Relaxed surfaces of KMgAsO4 (P63)

Miller indices refer to the conventional cell with roughly a = 9.3 Å, c = 8.9 Å. A slab's termination, or an adsorbate's site, needn't be the most stable one. Unless it was free, the lattice is the bulk crystal's, which may come from another functional.

A (0001) slab (12 As, 12 K, 12 Mg and 48 O atoms), relaxed in r2SCAN with the first 42 atoms held:
84
Lattice="9.3508 0 0 -4.6754 8.0981 0 0 0 31.7593" pbc="T T F"
K 4.675 2.699 12.228
K 0 5.399 12.343
K 0 0 12.454
O 0.922 2.891 12.491
O -2.633 5.854 12.491
O 1.711 7.451 12.491
As 1.446 2.761 14.086
As -3.007 5.465 14.086
As 1.561 7.969 14.086
O 6.332 1.554 14.16
O 2.855 1.837 14.16
O 4.839 4.707 14.16
O 1.704 4.319 14.679
O -1.787 4.463 14.679
O 0.083 7.415 14.679
O 0.214 1.985 14.936
O -3.063 6.92 14.936
O 2.849 7.291 14.936
Mg 3.044 0.133 15.082
Mg 7.714 2.57 15.082
Mg 3.269 5.396 15.082
K 0 5.399 16.677
K 4.675 2.699 16.791
K 0 0 16.902
O 2.964 0.647 16.94
O 7.309 2.244 16.94
O 3.753 5.207 16.94
As 3.114 0.129 18.534
As 7.682 2.633 18.534
As 3.23 5.337 18.534
O -0.164 3.391 18.609
O 1.821 6.261 18.609
O -1.657 6.544 18.609
O 4.592 0.683 19.128
O 6.463 3.635 19.128
O 2.971 3.779 19.128
O 1.826 0.807 19.384
O 7.739 1.178 19.384
O 4.461 6.113 19.384
Mg 1.407 2.702 19.531
Mg -3.039 5.529 19.531
Mg 1.632 7.965 19.531
O 2.954 0.533 7.992
O 7.413 2.292 7.992
K 4.675 2.699 8.038
O 3.66 5.274 7.992
K 0 5.399 8.047
K 0 0 8.239
As 3.104 0.125 9.597
As 7.69 2.626 9.597
As 3.232 5.347 9.597
O -0.162 3.411 9.79
O 1.802 6.252 9.79
O -1.64 6.533 9.79
O 4.571 0.693 10.25
O 6.465 3.612 10.25
O 2.99 3.793 10.25
O 1.812 0.802 10.479
O 7.751 1.168 10.479
O 4.464 6.128 10.479
Mg 1.433 2.703 10.623
Mg -3.051 5.506 10.623
Mg 1.619 7.987 10.623
K 4.675 2.699 21.046
K 0 5.399 21.004
K 0 0 21.214
O 0.79 2.846 21.377
O -2.605 5.991 21.377
O 1.815 7.359 21.377
As 1.417 2.767 22.94
As -2.988 5.488 22.94
As 1.571 7.942 22.94
O 6.376 1.526 22.956
O 2.809 1.813 22.956
O 4.841 4.759 22.956
O 1.755 4.323 23.45
O -1.809 4.417 23.45
O 0.054 7.457 23.45
Mg 3.003 0.056 23.617
Mg 7.801 2.573 23.617
Mg 3.222 5.469 23.617
O 0.243 2.027 23.89
O -3.042 6.875 23.89
O 2.799 7.295 23.89

A (11-20) slab (18 As, 18 K, 18 Mg and 72 O atoms), relaxed in r2SCAN with the first 54 atoms held:
126
Lattice="8.8968 0 0 0 16.1961 0 0 0 29.5862" pbc="T T F"
O 0.224 10.083 12.241
O 8.346 4.707 12.292
O 8.864 15.513 12.372
O 4.416 0.683 12.539
K 2.08 2.699 12.455
K 6.414 2.699 12.455
K 2.19 8.098 12.455
K 6.639 8.098 12.455
K 1.965 13.497 12.455
K 6.528 13.497 12.455
O 3.897 11.489 12.619
O 4.673 6.113 12.669
O 2.228 5.207 13.378
As 3.822 5.337 13.901
Mg 0.371 5.396 13.862
As 3.822 0.129 14.016
Mg 0.371 0.133 14.087
O 4.673 9.276 14.068
Mg 0.371 10.668 14.092
As 3.822 10.731 14.124
O 3.897 14.642 14.112
O 2.228 0.647 14.166
O 4.416 3.779 14.16
O 8.864 12.561 14.243
O 8.346 1.837 14.276
O 0.224 7.291 14.281
O 2.228 10.342 14.498
O 6.677 13.952 15.089
O 4.673 0.807 15.305
O 3.897 6.261 15.31
O 4.416 11.733 15.343
O 8.864 4.319 15.426
O 6.677 7.451 15.42
Mg 4.819 7.965 15.499
O 8.346 9.652 15.474
Mg 4.819 13.627 15.494
As 8.271 13.563 15.462
O 0.224 15.018 15.519
As 8.271 7.969 15.57
Mg 4.819 2.702 15.724
As 8.271 2.761 15.685
O 6.677 2.891 16.209
O 0.224 1.985 16.917
O 8.864 7.415 17.048
O 8.346 12.805 16.967
K 2.19 0 17.131
K 6.639 0 17.131
K 1.965 5.399 17.131
K 6.528 5.399 17.131
K 2.08 10.797 17.131
K 6.414 10.797 17.131
O 4.416 8.781 17.214
O 3.897 3.391 17.295
O 4.673 14.211 17.345
K 5.49 5.832 7.681
K 5.907 10.781 7.736
O 4.787 14.023 7.875
K 2.9 16.083 7.871
O 4.441 3.578 8.006
O 4.798 8.483 8.007
O 2.27 13.248 8.603
O 2.221 2.294 9.139
O 2.231 8.75 9.126
As 3.898 13.384 9.112
As 3.879 2.729 9.301
As 3.815 8.18 9.32
O 4.61 1.213 9.441
Mg 0.656 13.551 9.467
Mg 0.476 2.742 9.591
O 8.838 4.541 9.566
O 3.717 6.517 9.593
O 8.225 9.941 9.619
O 4.467 11.858 9.56
O 0.289 15.401 9.633
Mg 0.495 8.414 9.677
O 6.537 5.708 10.398
O 3.835 14.398 10.496
O 8.467 1.58 10.804
O 4.068 3.571 10.777
Mg 4.659 5.425 10.848
As 8.151 5.468 10.783
O 8.882 7.001 10.844
O 4.409 8.891 10.751
O 8.749 12.419 10.758
O 6.699 15.612 10.819
Mg 4.83 16.068 10.783
As 8.291 16.092 10.892
As 8.19 10.85 11.047
Mg 4.763 10.748 11.075
O 6.627 10.934 11.633
O 2.179 13.361 17.953
As 3.742 13.444 18.539
Mg 0.315 13.546 18.511
O 4.434 1.097 18.742
Mg 0.211 2.673 18.738
As 3.842 8.202 18.694
As 3.702 2.63 18.803
O 8.517 4.527 18.809
O 4.018 6.518 18.782
Mg 0.382 8.226 18.804
O 2.251 8.682 18.767
O 4.301 11.875 18.828
O 8.857 15.403 18.835
O 8.284 9.896 19.09
O 2.089 2.39 19.188
Mg 4.944 15.88 19.909
O 8.165 1.581 19.993
O 4.39 3.557 20.021
Mg 4.924 5.356 19.995
O 4.737 8.893 19.953
O 0.018 12.436 20.027
O 3.776 14.353 19.967
O 0.161 6.885 20.145
Mg 5.104 10.743 20.119
As 8.328 5.369 20.286
As 8.263 16.114 20.266
O 6.67 5.804 20.447
As 8.347 10.91 20.475
O 6.68 15.544 20.46
O 6.718 11.046 20.983
O 8.89 4.52 21.58
O 0.35 15.811 21.579
K 7.348 8.211 21.715
O 0.338 10.271 21.711
K 1.042 2.266 21.905
K 1.459 13.513 21.85

A (10-10) slab (12 As, 12 K, 12 Mg and 48 O atoms), relaxed in r2SCAN with the first 45 atoms held:
84
Lattice="8.8968 0 0 0 9.3508 0 0 0 32.132" pbc="T T F"
K 2.08 0 12.033
K 6.414 0 12.033
Mg 4.819 6.082 12.036
As 8.271 6.121 12.095
O 6.677 5.598 12.224
O 3.897 4.512 12.725
O 4.416 1.787 12.969
O 4.416 7.646 13.113
O 8.864 6.38 13.652
O 8.864 2.888 13.796
O 8.346 0.164 14.041
O 2.228 8.429 14.541
K 1.965 4.675 14.732
K 6.528 4.675 14.732
Mg 0.371 7.944 14.729
As 3.822 7.905 14.67
As 8.271 1.669 14.799
Mg 4.819 1.637 14.862
O 6.677 2.042 15.188
O 4.673 9.137 15.447
O 3.897 6.496 15.595
O 3.897 3.018 15.878
O 0.224 1.612 16.254
O 0.224 7.525 16.625
O 8.864 4.759 16.748
O 6.677 6.386 16.785
As 8.271 6.236 17.303
Mg 4.819 6.307 17.299
K 2.19 0 17.432
K 6.639 0 17.432
Mg 0.371 3.044 17.565
As 3.822 3.114 17.56
O 2.228 2.964 18.078
O 4.416 4.592 18.115
O 4.673 1.826 18.239
O 4.673 7.739 18.61
O 8.346 6.332 18.985
O 8.346 2.855 19.269
O 0.224 0.214 19.417
O 2.228 7.309 19.676
Mg 0.371 7.714 20.001
Mg 4.819 1.407 20.134
K 2.08 4.675 20.131
K 6.414 4.675 20.131
As 3.822 7.682 20.065
O 4.391 8.777 8.191
O 8.882 0.314 8.563
O 6.583 1.82 8.815
O 0.072 3.155 8.813
As 8.223 1.725 9.213
Mg 4.867 1.194 9.322
K 6.57 4.515 9.449
K 2.145 4.614 9.486
O 2.224 7.564 9.641
As 3.878 7.989 9.576
Mg 0.441 8.196 9.616
O 4.65 6.562 10.095
O 4.517 2.94 10.422
O 4.191 9.259 10.673
O 8.329 1.532 10.923
O 8.367 7.512 11.126
O 0.208 4.88 11.334
O 2.172 2.64 11.669
Mg 0.302 2.992 11.881
As 3.788 2.982 11.961
As 8.255 1.437 20.196
O 6.665 0.918 20.328
O 3.885 9.179 20.827
O 4.313 3.031 21.048
O 4.408 6.486 21.117
O 8.775 1.797 21.779
O 8.625 7.791 21.786
O 8.227 5.07 22.24
Mg 0.354 3.503 22.549
As 3.824 3.047 22.689
O 2.205 3.568 22.665
Mg 5.165 5.96 22.815
K 6.331 0.218 22.933
K 1.891 9.232 22.916
As 8.285 6.634 22.989
O 4.007 1.545 23.37
O 4.747 4.248 23.431
O 6.655 6.957 23.411
O 0.502 6.78 24.182

A (21-30) slab (24 As, 24 K, 24 Mg and 96 O atoms), relaxed in r2SCAN with the first 86 atoms held:
168
Lattice="8.8968 0 0 0 24.74 0 0 0 30.2273" pbc="T T F"
K 1.965 21.206 12.026
K 6.528 21.206 12.026
O 0.224 6.217 12.261
O 8.864 23.201 12.325
O 4.673 8.206 12.426
O 0.224 14.767 12.646
O 4.416 24.512 12.747
O 4.673 16.756 12.811
K 2.08 1.767 13.046
K 6.414 1.767 13.046
Mg 0.371 18.118 13.099
As 3.822 18.174 13.142
Mg 4.819 9.988 13.196
As 8.271 10.053 13.169
O 8.864 11.632 13.209
O 8.346 3.77 13.265
O 2.228 17.722 13.435
O 3.897 13.561 13.462
O 8.864 19.949 13.604
O 6.677 10.081 13.707
O 6.677 14.709 13.795
O 4.673 5.079 13.902
O 3.897 22.018 13.87
Mg 4.819 15.199 13.97
As 8.271 15.189 14.04
K 2.19 7.069 14.067
K 6.639 7.069 14.067
As 3.822 23.688 14.093
O 0.224 9.058 14.232
Mg 0.371 23.678 14.164
O 8.346 16.86 14.263
O 2.228 24.168 14.339
O 2.228 4.056 14.426
O 4.416 18.928 14.529
O 8.346 0.576 14.671
O 6.677 21.155 14.698
O 4.416 2.506 14.924
Mg 0.371 4.149 14.937
O 3.897 10.367 14.868
As 3.822 4.084 14.964
As 8.271 20.703 14.991
Mg 4.819 20.759 15.034
K 1.965 12.37 15.087
K 6.528 12.37 15.087
O 0.224 22.121 15.322
O 8.864 14.365 15.386
O 4.673 24.111 15.487
O 0.224 5.931 15.707
O 4.416 15.676 15.808
O 4.673 7.92 15.872
K 2.08 17.671 16.107
K 6.414 17.671 16.107
As 8.271 1.218 16.229
Mg 0.371 9.282 16.159
As 3.822 9.339 16.203
Mg 4.819 1.152 16.257
O 8.864 2.796 16.27
O 8.346 19.674 16.326
O 3.897 4.725 16.523
O 2.228 8.886 16.496
O 8.864 11.113 16.665
O 6.677 1.246 16.768
O 6.677 5.873 16.855
O 3.897 13.182 16.93
Mg 4.819 6.363 17.03
O 4.673 20.983 16.962
As 8.271 6.354 17.1
K 2.19 22.973 17.127
K 6.639 22.973 17.127
Mg 0.371 14.843 17.224
As 3.822 14.852 17.154
O 0.224 0.223 17.292
O 8.346 8.024 17.324
O 2.228 15.332 17.399
O 2.228 19.96 17.487
O 4.416 10.093 17.59
O 8.346 16.481 17.732
O 6.677 12.32 17.759
O 3.897 1.532 17.929
O 4.416 18.41 17.985
As 3.822 19.988 18.025
Mg 0.371 20.053 17.998
K 1.965 3.534 18.148
K 6.528 3.534 18.148
Mg 4.819 11.923 18.095
As 8.271 11.867 18.052
K 4.645 0.546 7.325
O 4.761 22.873 7.823
O 2.22 21.909 8.316
O 4.296 20.113 8.418
O 4.109 3.018 8.593
O 8.321 18.141 8.567
As 3.865 21.735 8.607
Mg 0.517 21.814 9.04
K 2.37 4.96 9.128
O 4.523 8.307 9.589
K 3.297 10.599 9.638
O 0.094 23.596 9.593
O 4.261 0.625 9.89
As 3.827 2.238 10.035
As 8.165 18.84 10.033
Mg 4.808 19.666 10.191
O 8.762 20.447 10.186
O 2.151 2.322 10.345
Mg 0.31 2.3 10.387
O 4.159 21.897 10.357
O 8.734 4.127 10.519
O 6.537 18.94 10.593
O 4.823 14.054 10.899
O 6.593 23.536 10.919
Mg 4.71 23.79 10.885
As 3.879 7.741 10.996
K 2.176 16.077 11.022
K 6.574 16.092 11.033
As 8.184 23.998 11.004
O 3.644 6.06 11.057
O 2.295 8.416 11.114
O 2.338 12.964 11.23
O 0.044 17.873 11.227
O 8.284 0.934 11.252
O 4.529 2.962 11.401
Mg 0.541 7.896 11.454
O 8.374 9.441 11.615
O 6.628 5.378 11.781
O 3.829 19.182 11.792
O 4.446 11.397 11.877
As 3.957 13.014 11.85
Mg 4.807 4.811 11.956
As 8.188 4.841 11.951
Mg 0.704 12.991 12.146
O 0.274 13.262 18.314
O 0.022 5.609 18.477
O 4.73 15.242 18.523
O 8.656 21.792 18.62
O 4.167 7.003 18.698
K 1.613 9.179 19.081
Mg 5.142 17.019 19.057
Mg 0.267 0.585 19.265
As 8.381 17.082 19.33
O 0.11 18.646 19.298
O 4.675 23.986 19.346
As 3.731 0.662 19.375
K 6.382 8.517 19.37
O 8.376 10.881 19.406
O 2.144 0.217 19.566
O 3.918 20.644 19.562
O 8.531 2.392 19.662
O 6.776 17.31 19.91
Mg 4.933 22.186 19.903
O 3.355 4.825 20.245
Mg 0.913 5.61 20.233
As 8.269 22.299 20.204
O 8.135 23.981 20.157
As 3.686 6.542 20.259
O 0.276 16.073 20.378
O 2.087 7.115 20.478
O 6.647 21.782 20.526
O 4.289 1.641 20.638
O 6.463 3.883 20.673
K 0.115 13.67 20.829
Mg 4.637 3.511 20.885
As 7.962 3.15 21.105
O 4.809 7.09 21.321
O 0.149 4.402 21.424
O 0.324 21.629 21.366
K 7.834 19.439 21.543
K 6.365 0.077 21.834
O 7.723 2.093 22.342
